Relaxed structures from a DFT study of these cases:
- Al on In's site with added H near the interface of amorphous Al2O3 on bixbyite In2O3(001)
- Al on In's site near the interface of amorphous Al2O3 on bixbyite In2O3(001)

They can include metastable forms and reference structures, such as a clean host or a free molecule. Learned potentials proposed many of the starting structures, and made any amorphous part.

A periodic cell (Al45HIn47O138, net moment 1 μB), relaxed in r2SCAN:
231
Lattice="10.1571 0 0 0 10.1571 0 0 0 26.5713" pbc="T T T"
O 6.483 4.032 0.114
O 1.955 4.516 0.262
O 3.872 9.476 0.341
In 2.667 7.775 0.946
In 7.869 2.698 1.113
In 0.079 4.962 1.083
In 7.595 7.758 1.133
In 0.204 9.838 1.059
In 5.281 0.58 1.246
In 2.699 2.791 1.233
In 5.342 5.436 1.257
O 9.309 1.251 2.091
O 1.188 6.447 2.138
O 6.303 9.104 2.122
O 4.189 4.042 2.233
O 3.996 6.799 2.325
O 1.71 9.18 2.406
O 3.651 1.347 2.544
O 8.727 4.143 2.48
O 6.783 6.349 2.517
O 9.063 8.669 2.457
O 6.492 1.754 2.619
O 1.359 3.643 2.674
In 7.819 0.136 3.317
In 2.642 5.257 3.316
In 0.468 7.777 3.647
In 9.963 2.691 3.683
In 5.499 7.778 3.658
In 4.903 2.689 3.768
In 2.641 0.176 3.993
In 7.776 5.242 4.059
O 3.985 8.747 4.749
O 6.421 3.704 4.828
O 9.09 6.829 4.799
O 6.771 9.219 4.844
O 8.726 1.291 4.873
O 1.334 1.736 4.851
O 3.631 4.155 4.923
O 1.712 6.368 4.886
O 6.297 6.463 5.232
O 1.228 9.134 5.21
O 4.073 1.363 5.287
O 9.198 4.051 5.27
In 0.138 0.53 6.23
In 7.751 2.716 6.224
In 5.182 4.934 6.24
In 0.142 5.608 6.226
In 2.658 7.799 6.209
In 7.737 7.812 6.189
In 5.211 9.992 6.197
In 2.666 2.732 6.253
O 6.309 1.389 7.192
O 4.068 6.464 7.211
O 9.161 9.161 7.174
O 1.239 4.081 7.285
O 8.715 6.406 7.55
O 3.624 9.237 7.536
O 1.68 1.325 7.616
O 6.757 4.151 7.552
O 6.4 8.777 7.619
O 9.081 1.773 7.669
O 3.975 3.701 7.729
O 1.323 6.847 7.657
In 7.73 0.193 8.403
In 2.627 5.271 8.483
In 4.856 7.822 8.73
In 9.941 7.838 8.731
In 0.443 2.747 8.798
In 5.559 2.73 8.78
In 7.723 5.297 9.044
In 2.674 0.196 9.097
O 6.417 6.858 9.834
O 3.996 1.766 9.939
O 9.132 3.84 9.883
O 1.317 8.802 9.885
O 8.712 9.234 9.943
O 6.813 1.329 9.96
O 3.639 6.382 9.962
O 1.496 4.303 10.211
O 6.387 4.085 10.321
O 9.246 6.459 10.327
O 4.081 9.168 10.311
O 1.219 1.423 10.388
Al 10.141 5.082 11.037
In 2.661 7.801 11.248
In 5.202 0.555 11.312
In 2.65 2.715 11.332
In 7.851 2.779 11.271
In 5.249 5.613 11.258
In 7.729 7.812 11.269
In 0.112 10.005 11.31
O 4.092 4.05 12.141
O 1.128 6.221 12.232
O 6.272 9.139 12.238
O 9.172 1.407 12.416
O 9.141 4.311 12.456
O 6.455 1.87 12.622
O 6.831 6.33 12.572
O 9.094 8.779 12.648
H 0.744 4.035 12.746
O 4.03 6.905 12.661
O 1.673 9.102 12.658
O 3.611 1.297 12.841
O 1.478 3.482 13.083
In 7.645 0.125 13.437
In 2.782 5.324 13.368
In 0.398 7.646 13.739
In 4.921 2.725 13.842
In 5.543 7.721 13.926
In 9.942 2.544 14.07
In 7.957 5.278 14.061
In 2.588 10.143 14.263
O 3.915 4.309 14.793
O 8.941 6.941 14.853
O 7.002 8.93 14.887
O 6.757 3.534 15.043
O 4.175 8.99 15.008
O 1.087 1.276 15.122
O 8.682 1.084 15.234
O 5.807 1.194 15.169
O 6.193 6.129 15.216
O 2.105 6.23 15.207
O 9.349 4.12 15.297
O 1.122 8.799 15.434
Al 7.235 1.962 15.792
Al 8.003 8.005 15.943
Al 0.03 0.058 16.134
Al 4.795 0.094 16.087
Al 6.048 4.714 16.204
O 3.375 1.131 16.274
Al 3.068 4.877 16.265
O 1.617 3.797 16.373
Al 1.662 7.269 16.63
Al 0.071 4.72 16.699
Al 1.939 2.024 16.754
O 9.145 8.986 16.933
O 4.66 4.048 17.099
O 0.122 6.442 17.186
O 7.474 4.831 17.37
O 7.063 7.555 17.354
O 0.647 1.014 17.553
O 7.289 2.024 17.55
O 2.858 6.081 17.598
O 5.596 9.855 17.576
O 1.464 8.455 18.01
O 9.775 3.873 18.283
Al 8.001 3.433 18.402
Al 7.59 6.268 18.395
Al 9.876 8.072 18.377
O 2.464 2.748 18.458
Al 4.191 3.167 18.546
Al 5.862 8.252 18.574
Al 6.514 0.772 18.718
O 4.143 7.954 18.953
Al 0.756 0.658 19.296
Al 1.1 3.55 19.345
Al 2.606 8.681 19.334
O 5.017 1.776 19.37
Al 3.348 6.18 19.372
O 6.214 6.559 19.396
O 8.905 6.896 19.445
O 4.289 4.535 19.641
O 6.818 9.367 19.603
O 9.744 9.483 19.618
O 6.941 3.881 19.711
O 2.464 0.231 19.756
O 7.723 1.412 20.028
O 0.308 2.159 20.168
O 1.875 4.857 20.223
O 2.108 7.294 20.283
Al 5.946 5.289 20.595
Al 8.237 9.799 20.663
Al 3.942 0.986 20.77
Al 6.5 2.539 20.91
O 4.293 6.237 21.204
Al 8.57 6.751 21.255
Al 3.701 4.216 21.409
O 3.107 2.454 21.498
Al 9.273 2.244 21.565
Al 1.666 6.141 21.629
O 5.547 1.2 21.728
O 7.312 5.646 21.732
O 5.455 3.916 21.776
O 7.902 8.341 21.796
O 3.747 9.477 21.767
O 9.178 0.512 22.011
O 10.058 6.091 21.995
O 7.766 2.923 22.1
Al 3.995 7.697 22.187
O 0.155 3.372 22.494
O 2.498 4.658 22.665
Al 1.836 2.843 22.809
O 2.401 7.337 22.849
O 1.499 0.96 22.934
Al 6.945 4.215 23.084
Al 2.941 10.138 23.195
Al 6.949 8.277 23.343
Al 0.012 0.066 23.401
Al 9.962 4.935 23.402
Al 5.737 1.173 23.475
O 5.225 7.723 23.48
O 0.112 8.56 23.945
O 6.909 10.009 23.974
O 4.113 0.913 24.114
O 6.17 2.719 24.158
O 8.437 4.652 24.167
O 6.128 5.376 24.161
O 7.954 7.357 24.433
Al 1.758 7.695 24.532
O 1.66 3.15 24.589
O 0.86 5.864 24.551
O 2.499 9.342 24.651
O 9.496 1.055 24.771
Al 4.834 6.347 24.882
Al 2.331 4.87 25.153
O 4.109 4.576 25.288
Al 7.49 5.777 25.265
Al 7.929 0.353 25.37
O 3.137 6.801 25.435
Al 9.45 7.764 25.391
Al 0.471 2.255 25.569
Al 5.274 3.268 25.569
Al 3.229 0.473 25.744
O 6.02 6.728 26.279
O 0.88 8.066 26.315
O 8.613 9.145 26.296
O 4.222 2.01 26.426
O 1.595 1.171 26.516
O 6.946 1.176 26.511
O 8.792 6.334 26.541
O 9.591 3.227 26.554

A periodic cell (Al45HIn47O138, charge +1), relaxed in r2SCAN:
231
Lattice="10.1571 0 0 0 10.1571 0 0 0 26.5713" pbc="T T T"
O 6.492 4.035 0.13
O 1.971 4.53 0.276
O 3.886 9.488 0.35
In 2.688 7.782 0.947
In 7.885 2.706 1.119
In 0.091 4.976 1.079
In 7.608 7.767 1.137
In 0.222 9.843 1.061
In 2.716 2.797 1.235
In 5.3 0.586 1.25
In 5.356 5.443 1.258
O 9.328 1.252 2.103
O 1.206 6.448 2.147
O 6.32 9.11 2.139
O 4.211 4.046 2.243
O 4.015 6.805 2.338
O 1.728 9.183 2.418
O 8.752 4.144 2.491
O 6.803 6.35 2.531
O 9.082 8.668 2.471
O 3.675 1.352 2.556
O 6.516 1.754 2.636
O 1.387 3.64 2.689
In 7.841 0.133 3.323
In 2.667 5.256 3.313
In 0.492 7.777 3.649
In 9.993 2.682 3.682
In 5.533 7.77 3.667
In 4.929 2.692 3.771
In 2.672 0.17 3.994
In 7.804 5.236 4.064
O 6.453 3.693 4.849
O 9.124 6.821 4.822
O 4.021 8.739 4.759
O 8.761 1.276 4.885
O 1.363 1.721 4.856
O 3.667 4.155 4.93
O 1.744 6.363 4.888
O 6.812 9.201 4.861
O 1.264 9.123 5.22
O 4.111 1.353 5.296
O 9.227 4.042 5.272
O 6.336 6.452 5.255
In 0.171 0.51 6.236
In 2.701 2.723 6.242
In 7.798 2.702 6.227
In 0.178 5.595 6.222
In 2.692 7.784 6.207
In 7.779 7.793 6.214
In 5.251 9.978 6.198
In 5.231 4.915 6.254
O 6.366 1.364 7.189
O 4.106 6.448 7.214
O 9.209 9.131 7.202
O 1.274 4.061 7.255
O 3.665 9.212 7.537
O 1.723 1.31 7.61
O 6.833 4.133 7.579
O 8.756 6.367 7.589
O 6.439 8.764 7.631
O 9.124 1.756 7.683
O 4.028 3.687 7.722
O 1.358 6.832 7.654
In 7.782 0.165 8.418
In 2.661 5.261 8.467
In 4.904 7.798 8.73
In 0.495 2.736 8.794
In 5.62 2.708 8.754
In 9.968 7.759 8.774
In 2.693 0.159 9.079
In 7.815 5.237 9.115
O 6.469 6.825 9.832
O 4.062 1.72 9.879
O 1.344 8.759 9.887
O 6.84 1.297 9.962
O 9.21 3.731 10.008
O 3.671 6.387 9.962
O 8.745 9.168 9.952
O 1.589 4.279 10.112
O 6.388 4.064 10.322
O 4.111 9.155 10.3
O 1.265 1.372 10.37
O 9.304 6.335 10.415
In 2.789 2.723 11.219
Al 0.048 4.913 11.235
In 2.703 7.814 11.245
In 5.229 0.525 11.313
In 7.804 2.752 11.315
In 5.27 5.622 11.253
In 7.77 7.759 11.295
In 0.133 9.963 11.313
H 0.611 2.582 11.937
O 4.094 4.079 12.155
O 6.303 9.125 12.226
O 1.1 6.113 12.323
O 9.175 1.371 12.386
O 1.098 3.237 12.481
O 6.425 1.838 12.648
O 8.889 4.261 12.554
O 6.775 6.371 12.599
O 4.016 6.91 12.661
O 9.117 8.746 12.66
O 1.68 9.057 12.66
O 3.612 1.288 12.791
In 7.671 0.112 13.431
In 2.772 5.348 13.354
In 0.397 7.62 13.791
In 4.878 2.697 13.872
In 5.512 7.759 13.935
In 9.87 2.687 14.048
In 7.851 5.306 14.107
In 2.538 0.033 14.255
O 3.623 4.128 14.755
O 8.881 6.964 14.866
O 6.978 8.955 14.892
O 4.134 9.021 14.987
O 1.034 1.377 15.073
O 6.679 3.555 15.068
O 8.643 1.135 15.203
O 5.757 1.21 15.195
O 6.024 6.099 15.206
O 2.092 6.297 15.195
O 9.275 4.179 15.347
O 1.079 8.871 15.422
Al 7.19 1.981 15.793
Al 7.998 8.065 15.961
Al 4.738 0.109 16.097
Al 10.144 0.134 16.107
O 3.306 1.141 16.242
Al 6.035 4.737 16.269
Al 2.998 4.893 16.261
O 1.526 3.853 16.4
Al 1.893 2.078 16.729
Al -0.001 4.771 16.745
Al 1.649 7.305 16.652
O 9.122 9.054 16.934
O 4.593 4.078 17.06
O 0.087 6.503 17.185
O 7.042 7.568 17.341
O 7.457 4.858 17.393
O 0.614 1.065 17.532
O 7.257 2.054 17.547
O 2.814 6.104 17.595
O 5.556 9.873 17.578
O 1.452 8.499 18.011
O 9.737 3.923 18.327
O 2.437 2.784 18.44
Al 7.979 3.439 18.433
Al 7.588 6.306 18.41
Al 9.859 8.129 18.38
Al 4.161 3.199 18.539
Al 5.841 8.274 18.576
Al 6.484 0.798 18.717
O 4.121 7.966 18.946
Al 0.749 0.699 19.28
Al 2.594 8.711 19.343
O 4.988 1.804 19.357
Al 1.085 3.585 19.352
Al 3.317 6.201 19.373
O 6.208 6.594 19.403
O 8.899 6.944 19.451
O 4.277 4.566 19.63
O 6.807 9.395 19.593
O 9.732 9.531 19.612
O 6.909 3.914 19.717
O 2.453 0.265 19.75
O 7.702 1.451 20.011
O 0.301 2.19 20.17
O 1.872 4.891 20.225
O 2.087 7.325 20.287
Al 5.934 5.325 20.602
Al 8.225 9.836 20.659
Al 3.93 1.015 20.768
Al 6.492 2.573 20.916
O 4.281 6.262 21.206
Al 8.568 6.784 21.263
Al 3.694 4.246 21.411
O 3.099 2.484 21.496
Al 9.279 2.276 21.578
Al 1.662 6.172 21.638
O 5.541 1.229 21.724
O 7.307 5.679 21.736
O 5.446 3.948 21.783
O 7.898 8.375 21.798
O 3.742 9.501 21.764
O 9.169 0.543 22.012
O 10.055 6.119 22.005
O 7.767 2.956 22.095
Al 3.997 7.721 22.193
O 0.16 3.396 22.508
O 2.494 4.684 22.673
Al 1.841 2.866 22.818
O 1.498 0.981 22.94
O 2.404 7.361 22.857
Al 6.947 4.244 23.086
Al 2.941 0.002 23.199
Al 6.95 8.302 23.347
Al 0.009 0.086 23.398
Al 9.968 4.961 23.41
Al 5.739 1.195 23.473
O 5.227 7.744 23.487
O 0.12 8.583 23.955
O 6.91 10.031 23.98
O 4.116 0.935 24.116
O 6.177 2.739 24.161
O 8.442 4.676 24.171
O 6.133 5.398 24.172
O 7.96 7.384 24.439
Al 1.767 7.716 24.539
O 1.673 3.165 24.601
O 0.867 5.885 24.566
O 2.51 9.361 24.658
O 9.502 1.07 24.779
Al 4.842 6.37 24.891
Al 2.339 4.884 25.162
O 4.12 4.597 25.308
Al 7.502 5.802 25.264
Al 7.936 0.367 25.376
O 3.146 6.823 25.45
Al 9.46 7.785 25.396
Al 0.482 2.264 25.573
Al 5.284 3.283 25.574
Al 3.244 0.485 25.748
O 6.033 6.746 26.293
O 0.889 8.086 26.33
O 8.622 9.161 26.309
O 4.237 2.02 26.435
O 1.607 1.184 26.529
O 6.959 1.185 26.526
O 8.803 6.35 26.547
O 9.605 3.237 26.565

A periodic cell (Al45HIn47O138, charge +1), relaxed in r2SCAN:
231
Lattice="10.1571 0 0 0 10.1571 0 0 0 26.5713" pbc="T T T"
O 6.497 4.037 0.128
O 1.972 4.53 0.274
O 3.891 9.488 0.348
In 2.692 7.781 0.936
In 7.89 2.708 1.115
In 0.092 4.978 1.07
In 7.607 7.768 1.134
In 0.225 9.843 1.054
In 5.305 0.586 1.245
In 2.719 2.796 1.229
In 5.358 5.446 1.251
O 9.334 1.253 2.106
O 1.209 6.446 2.14
O 6.322 9.111 2.143
O 4.217 4.046 2.233
O 4.018 6.808 2.335
O 1.733 9.182 2.412
O 8.758 4.145 2.493
O 6.804 6.35 2.532
O 9.084 8.669 2.469
O 3.683 1.353 2.553
O 6.527 1.756 2.632
O 1.395 3.638 2.691
In 7.846 0.135 3.32
In 2.673 5.258 3.3
In 0.498 7.778 3.637
In 9.998 2.682 3.681
In 5.534 7.77 3.666
In 4.946 2.694 3.756
In 2.683 0.162 3.984
In 7.807 5.238 4.063
O 1.371 1.71 4.847
O 9.128 6.829 4.815
O 4.027 8.738 4.768
O 8.766 1.274 4.891
O 6.463 3.689 4.859
O 3.687 4.159 4.912
O 1.755 6.367 4.877
O 6.812 9.211 4.864
O 1.267 9.116 5.216
O 4.139 1.346 5.282
O 9.227 4.043 5.276
O 6.344 6.455 5.257
In 0.173 0.497 6.227
In 2.736 2.712 6.202
In 7.804 2.696 6.237
In 5.236 4.915 6.248
In 0.185 5.604 6.197
In 2.695 7.784 6.208
In 7.782 7.817 6.206
In 5.256 9.976 6.215
O 6.379 1.36 7.215
O 1.313 4.064 7.185
O 4.113 6.447 7.216
O 9.209 9.145 7.225
O 1.768 1.28 7.577
O 6.834 4.125 7.596
O 8.742 6.383 7.565
O 1.352 6.817 7.643
O 6.433 8.759 7.647
O 3.658 9.212 7.55
O 9.145 1.778 7.698
O 4.046 3.673 7.705
In 7.783 0.162 8.457
In 2.682 5.258 8.458
In 0.611 2.721 8.685
In 5.592 2.683 8.787
In 9.967 7.719 8.788
In 4.87 7.815 8.755
In 2.682 0.144 9.114
In 7.696 5.347 9.072
O 4.012 1.733 9.933
O 6.42 6.854 9.869
O 1.316 8.736 9.893
O 6.807 1.288 9.998
O 1.594 4.248 10.032
O 3.663 6.379 9.967
O 8.722 9.089 9.966
O 9.449 3.275 10.333
O 6.442 4.088 10.311
O 9.271 6.08 10.349
O 4.065 9.136 10.335
O 1.238 1.342 10.366
H 9.913 2.554 10.814
In 2.659 2.696 11.321
In 5.221 5.603 11.303
In 7.731 7.739 11.345
In 2.645 7.768 11.287
In 0.114 9.944 11.339
In 5.161 0.508 11.355
In 7.663 2.759 11.438
Al 0.149 4.844 11.37
O 4.122 4.012 12.147
O 1.089 6.285 12.23
O 6.27 9.113 12.246
O 9.149 1.359 12.399
O 1.226 3.676 12.596
O 8.835 4.254 12.581
O 6.751 6.346 12.62
O 6.354 1.785 12.702
O 3.963 6.845 12.694
O 9.092 8.721 12.667
O 1.661 9.095 12.671
O 3.556 1.29 12.839
In 2.648 5.238 13.326
In 7.657 0.091 13.465
In 0.402 7.632 13.818
In 4.839 2.695 13.922
In 9.981 2.742 13.919
In 5.46 7.725 13.96
In 7.847 5.299 14.154
In 2.515 0.028 14.291
O 3.682 4.203 14.77
O 8.877 6.968 14.876
O 6.94 8.93 14.901
O 4.116 9.016 15.011
O 1.029 1.41 15.061
O 6.674 3.557 15.076
O 8.643 1.109 15.201
O 5.762 1.216 15.227
O 6.043 6.111 15.243
O 2.023 6.299 15.173
O 9.293 4.142 15.332
O 1.058 8.898 15.434
Al 7.217 1.987 15.79
Al 7.981 8.062 15.968
Al 4.737 0.109 16.109
Al 10.101 0.166 16.095
O 3.304 1.15 16.24
Al 6.022 4.729 16.279
Al 3.002 4.91 16.259
O 1.544 3.863 16.401
Al 1.628 7.305 16.65
Al 1.884 2.086 16.723
Al 0.001 4.764 16.728
O 9.107 9.058 16.936
O 4.588 4.075 17.078
O 0.074 6.498 17.191
O 7.455 4.857 17.395
O 7.039 7.572 17.359
O 0.605 1.072 17.524
O 7.269 2.051 17.551
O 2.819 6.123 17.581
O 5.546 9.873 17.594
O 1.442 8.497 18.014
O 9.739 3.923 18.32
O 2.429 2.777 18.446
Al 7.982 3.442 18.431
Al 7.586 6.303 18.415
Al 9.847 8.135 18.376
Al 4.152 3.195 18.546
Al 5.839 8.274 18.587
Al 6.487 0.799 18.717
O 4.12 7.965 18.957
Al 0.746 0.702 19.27
Al 1.079 3.586 19.35
Al 2.587 8.71 19.341
O 4.99 1.807 19.364
Al 3.32 6.206 19.369
O 6.207 6.592 19.412
O 8.896 6.946 19.457
O 4.271 4.567 19.633
O 6.805 9.397 19.602
O 9.729 9.535 19.613
O 6.913 3.914 19.721
O 2.45 0.264 19.75
O 7.704 1.45 20.02
O 0.297 2.189 20.169
O 1.868 4.888 20.228
O 2.088 7.323 20.288
Al 5.934 5.321 20.605
Al 8.225 9.835 20.661
Al 3.928 1.014 20.767
Al 6.488 2.571 20.916
O 4.279 6.257 21.213
Al 8.565 6.783 21.264
Al 3.69 4.249 21.412
O 3.098 2.483 21.498
Al 9.272 2.273 21.572
Al 1.659 6.171 21.634
O 5.538 1.227 21.727
O 7.305 5.677 21.743
O 5.443 3.946 21.785
O 7.897 8.373 21.802
O 3.741 9.499 21.766
O 9.166 0.542 22.016
O 10.052 6.118 22.007
O 7.763 2.953 22.098
Al 3.994 7.72 22.191
O 0.155 3.391 22.509
O 2.49 4.683 22.678
Al 1.837 2.863 22.814
O 1.498 0.979 22.943
O 2.402 7.358 22.857
Al 6.947 4.243 23.084
Al 2.941 0.001 23.199
Al 6.949 8.299 23.347
Al 0.009 0.085 23.396
Al 9.967 4.958 23.407
Al 5.739 1.194 23.473
O 5.224 7.741 23.488
O 0.12 8.582 23.956
O 6.907 10.029 23.983
O 4.116 0.932 24.118
O 6.178 2.736 24.163
O 8.442 4.673 24.173
O 6.132 5.394 24.177
O 7.958 7.382 24.442
Al 1.765 7.715 24.535
O 1.674 3.162 24.6
O 0.864 5.884 24.569
O 2.509 9.359 24.659
O 9.504 1.066 24.782
Al 4.842 6.373 24.887
Al 2.338 4.88 25.155
O 4.12 4.599 25.311
Al 7.502 5.799 25.263
Al 7.936 0.364 25.374
O 3.145 6.825 25.45
Al 9.46 7.781 25.393
Al 0.484 2.261 25.57
Al 5.286 3.287 25.572
Al 3.247 0.484 25.745
O 6.033 6.75 26.293
O 0.888 8.087 26.331
O 8.622 9.159 26.309
O 4.241 2.021 26.434
O 1.61 1.183 26.53
O 6.965 1.182 26.529
O 8.802 6.348 26.549
O 9.611 3.234 26.565

A periodic cell (Al45HIn47O138, charge +1), relaxed in r2SCAN:
231
Lattice="10.1571 0 0 0 10.1571 0 0 0 26.5713" pbc="T T T"
O 6.495 4.031 0.134
O 1.978 4.543 0.27
O 3.889 9.489 0.351
In 2.69 7.783 0.941
In 7.888 2.706 1.115
In 0.096 4.981 1.07
In 7.611 7.767 1.131
In 0.226 9.842 1.059
In 5.303 0.589 1.245
In 2.719 2.803 1.223
In 5.358 5.444 1.251
O 9.329 1.25 2.1
O 6.324 9.111 2.134
O 4.211 4.051 2.239
O 1.2 6.451 2.152
O 4.017 6.807 2.333
O 1.727 9.182 2.419
O 3.675 1.357 2.549
O 8.753 4.149 2.492
O 6.805 6.352 2.534
O 9.081 8.663 2.481
O 6.517 1.756 2.633
O 1.387 3.645 2.678
In 7.839 0.135 3.32
In 2.665 5.258 3.307
In 9.989 2.694 3.67
In 0.489 7.779 3.658
In 5.533 7.775 3.658
In 4.927 2.695 3.763
In 2.673 0.174 3.984
In 7.805 5.239 4.065
O 1.365 1.737 4.84
O 6.45 3.698 4.843
O 4.023 8.742 4.752
O 8.754 1.296 4.872
O 3.664 4.157 4.925
O 1.742 6.365 4.887
O 9.122 6.822 4.865
O 6.805 9.206 4.861
O 1.268 9.131 5.224
O 4.107 1.354 5.288
O 9.225 4.052 5.282
O 6.336 6.452 5.258
In 0.174 0.546 6.208
In 2.704 2.724 6.24
In 7.787 2.707 6.225
In 0.188 5.591 6.234
In 2.709 7.785 6.195
In 7.75 7.79 6.219
In 5.24 9.982 6.199
In 5.224 4.913 6.251
O 9.179 9.174 7.134
O 6.344 1.378 7.19
O 4.107 6.447 7.212
O 1.282 4.064 7.26
O 3.661 9.215 7.542
O 1.722 1.305 7.602
O 6.828 4.138 7.572
O 1.371 6.841 7.642
O 6.429 8.764 7.634
O 9.118 1.758 7.673
O 4.032 3.684 7.713
O 8.799 6.407 7.7
In 7.755 0.187 8.4
In 2.674 5.251 8.478
In 10.018 7.914 8.64
In 4.884 7.798 8.748
In 0.502 2.723 8.799
In 5.591 2.707 8.784
In 2.701 0.17 9.098
In 7.8 5.206 9.118
O 6.459 6.829 9.838
O 4.022 1.748 9.922
O 1.329 8.75 9.885
O 8.746 9.14 9.904
O 6.821 1.275 9.963
O 9.24 3.703 10.015
O 3.675 6.377 9.962
O 1.609 4.256 10.101
O 6.409 4.057 10.323
O 4.087 9.148 10.32
O 1.264 1.348 10.359
O 9.088 6.155 10.752
In 5.176 0.557 11.338
In 2.677 2.681 11.334
In 7.829 2.719 11.307
In 5.259 5.595 11.287
In 2.675 7.771 11.278
In 7.638 7.905 11.286
In 0.131 9.985 11.331
Al 0.25 4.716 11.383
H 8.543 5.743 11.463
O 4.13 4.021 12.145
O 1.147 6.259 12.227
O 6.237 9.166 12.268
O 9.179 1.371 12.394
O 6.427 1.844 12.635
O 1.267 3.639 12.632
O 8.892 4.234 12.565
O 6.817 6.363 12.585
O 9.077 8.772 12.633
O 4.013 6.854 12.681
O 1.677 9.1 12.65
O 3.601 1.289 12.835
In 2.699 5.246 13.335
In 7.653 0.145 13.473
In 0.394 7.649 13.755
In 4.907 2.718 13.874
In 10.007 2.719 13.929
In 5.491 7.723 13.959
In 7.878 5.29 14.146
In 2.551 0.017 14.279
O 3.742 4.201 14.771
O 8.911 6.965 14.853
O 6.979 8.927 14.883
O 4.151 9.018 15.007
O 1.069 1.389 15.057
O 6.708 3.56 15.073
O 8.681 1.121 15.203
O 5.819 1.208 15.181
O 6.085 6.109 15.228
O 2.084 6.28 15.182
O 9.321 4.138 15.324
O 1.081 8.876 15.405
Al 7.251 1.996 15.79
Al 8.014 8.058 15.952
Al 4.781 0.12 16.088
Al 10.142 0.153 16.086
O 3.351 1.158 16.236
Al 6.044 4.731 16.271
Al 3.034 4.908 16.253
O 1.577 3.852 16.388
Al 1.653 7.297 16.631
Al 1.923 2.079 16.718
Al 0.036 4.757 16.718
O 9.138 9.053 16.923
O 4.621 4.078 17.083
O 0.099 6.491 17.177
O 7.067 7.574 17.345
O 7.479 4.859 17.388
O 0.64 1.065 17.516
O 7.292 2.056 17.548
O 2.842 6.114 17.586
O 5.585 9.881 17.576
O 1.467 8.494 17.994
O 9.767 3.921 18.311
O 2.455 2.777 18.444
Al 8.006 3.449 18.425
Al 7.608 6.305 18.404
Al 9.874 8.131 18.365
Al 4.178 3.197 18.544
Al 5.864 8.279 18.571
Al 6.512 0.802 18.713
O 4.145 7.974 18.945
Al 0.768 0.701 19.264
Al 1.104 3.583 19.347
Al 2.608 8.71 19.323
O 5.014 1.807 19.363
Al 3.352 6.211 19.363
O 6.226 6.592 19.398
O 8.917 6.945 19.447
O 4.294 4.568 19.633
O 6.827 9.397 19.593
O 9.752 9.533 19.603
O 2.471 0.261 19.743
O 6.936 3.914 19.717
O 7.725 1.449 20.019
O 0.316 2.187 20.162
O 1.891 4.88 20.236
O 2.108 7.322 20.273
Al 5.951 5.322 20.597
Al 8.246 9.834 20.654
Al 3.945 1.014 20.764
Al 6.504 2.571 20.912
O 4.297 6.266 21.202
Al 8.581 6.784 21.255
Al 3.702 4.248 21.407
O 3.112 2.482 21.497
Al 9.287 2.273 21.564
Al 1.676 6.173 21.624
O 5.553 1.228 21.725
O 7.321 5.68 21.736
O 5.458 3.949 21.78
O 7.915 8.374 21.795
O 3.756 9.504 21.766
O 9.185 0.541 22.01
O 10.069 6.121 21.998
O 7.777 2.953 22.096
Al 4.009 7.724 22.186
O 0.17 3.395 22.5
O 2.51 4.684 22.683
Al 1.85 2.866 22.814
O 2.414 7.362 22.848
O 1.51 0.984 22.945
Al 6.958 4.243 23.081
Al 2.954 0.005 23.197
Al 6.963 8.301 23.34
Al 0.021 0.089 23.396
Al 9.98 4.961 23.399
Al 5.751 1.196 23.471
O 5.239 7.742 23.484
O 0.131 8.585 23.955
O 6.92 10.029 23.979
O 4.128 0.935 24.119
O 6.188 2.738 24.162
O 8.455 4.677 24.167
O 6.144 5.395 24.173
O 7.969 7.386 24.439
Al 1.776 7.715 24.527
O 1.676 3.169 24.6
O 0.872 5.892 24.562
O 2.52 9.36 24.655
O 9.509 1.069 24.779
Al 4.852 6.372 24.885
Al 2.348 4.888 25.15
O 4.13 4.6 25.311
Al 7.514 5.804 25.256
Al 7.943 0.364 25.373
O 3.154 6.825 25.442
Al 9.472 7.783 25.392
Al 0.486 2.265 25.569
Al 5.292 3.284 25.571
Al 3.25 0.485 25.745
O 6.042 6.748 26.292
O 0.897 8.089 26.332
O 8.631 9.159 26.311
O 4.242 2.022 26.433
O 1.613 1.185 26.526
O 6.967 1.18 26.526
O 8.81 6.349 26.546
O 9.613 3.236 26.567
